Relaxed crystal structures

CsPO3 (Pnma), relaxed in r2SCAN:
{"group": "Pnma", "cell": {"a": 4.587, "b": 6.526, "c": 13.246}, "sites": [["Cs", "4c", 0.2161, 0.25, 0.0972], ["P", "4c", 0.3347, 0.25, 0.8219], ["O", "4c", 0.1732, 0.25, 0.7137], ["O", "8d", 0.2206, 0.5532, 0.3753]]}

LuBO3 (Pnma), relaxed in r2SCAN:
{"group": "Pnma", "cell": {"a": 5.456, "b": 4.946, "c": 7.59}, "sites": [["Lu", "4c", 0.7636, 0.25, 0.4112], ["B", "4c", 0.9248, 0.25, 0.7694], ["O", "4c", 0.9101, 0.25, 0.9469], ["O", "8d", 0.9174, 0.488, 0.6769]]}

Lu(OH)F2 (Pnma), relaxed in r2SCAN:
{"group": "Pnma", "cell": {"a": 5.793, "b": 6.822, "c": 5.216}, "sites": [["Lu", "4c", 0.3579, 0.25, 0.0256], ["O", "4c", 0.5261, 0.25, 0.6541], ["H", "4c", 0.3918, 0.25, 0.5454], ["F", "8d", 0.1668, 0.0707, 0.3487]]}

TlBOF2 (Pnma), relaxed in r2SCAN:
{"group": "Pnma", "cell": {"a": 4.443, "b": 5.728, "c": 11.261}, "sites": [["Tl", "4c", 0.2256, 0.25, 0.1142], ["B", "4c", 0.3496, 0.25, 0.8095], ["O", "4c", 0.1676, 0.25, 0.7069], ["F", "8d", 0.2248, 0.5501, 0.3871]]}

RbBOF2 (Pnma), relaxed in r2SCAN:
{"group": "Pnma", "cell": {"a": 4.466, "b": 5.566, "c": 11.827}, "sites": [["Rb", "4c", 0.2316, 0.25, 0.1033], ["B", "4c", 0.3395, 0.25, 0.8062], ["O", "4c", 0.1573, 0.25, 0.7086], ["F", "8d", 0.2346, 0.5436, 0.3792]]}

HfF4 (Pnma), relaxed in r2SCAN:
{"group": "Pnma", "cell": {"a": 7.795, "b": 5.939, "c": 5.352}, "sites": [["Hf", "4c", 0.3117, 0.25, 0.3647], ["F", "4c", 0.5395, 0.25, 0.1713], ["F", "4c", 0.4832, 0.25, 0.6266], ["F", "8d", 0.2277, 0.513, 0.585]]}

HfF4 (Cmcm), relaxed in r2SCAN:
{"group": "Cmcm", "cell": {"a": 6.402, "b": 5.068, "c": 6.882}, "sites": [["Hf", "4c", 0, 0.0897, 0.25], ["F", "8f", 0, 0.2213, 0.5345], ["F", "8g", 0.2064, 0.4227, 0.25]]}

HfClF3 (Pnma), relaxed in r2SCAN:
{"group": "Pnma", "cell": {"a": 8.126, "b": 5.757, "c": 5.689}, "sites": [["Hf", "4c", 0.3101, 0.25, 0.3357], ["F", "4c", 0.5457, 0.25, 0.1899], ["Cl", "4c", 0.4949, 0.25, 0.6712], ["F", "8d", 0.2223, 0.5181, 0.5564]]}

LaBO3 (Pnma), relaxed in PBEsol:
{"group": "Pnma", "cell": {"a": 5.801, "b": 5.085, "c": 8.214}, "sites": [["La", "4c", 0.7564, 0.25, 0.4155], ["B", "4c", 0.9167, 0.25, 0.7604], ["O", "4c", 0.903, 0.25, 0.9272], ["O", "8d", 0.9119, 0.4838, 0.6755]]}
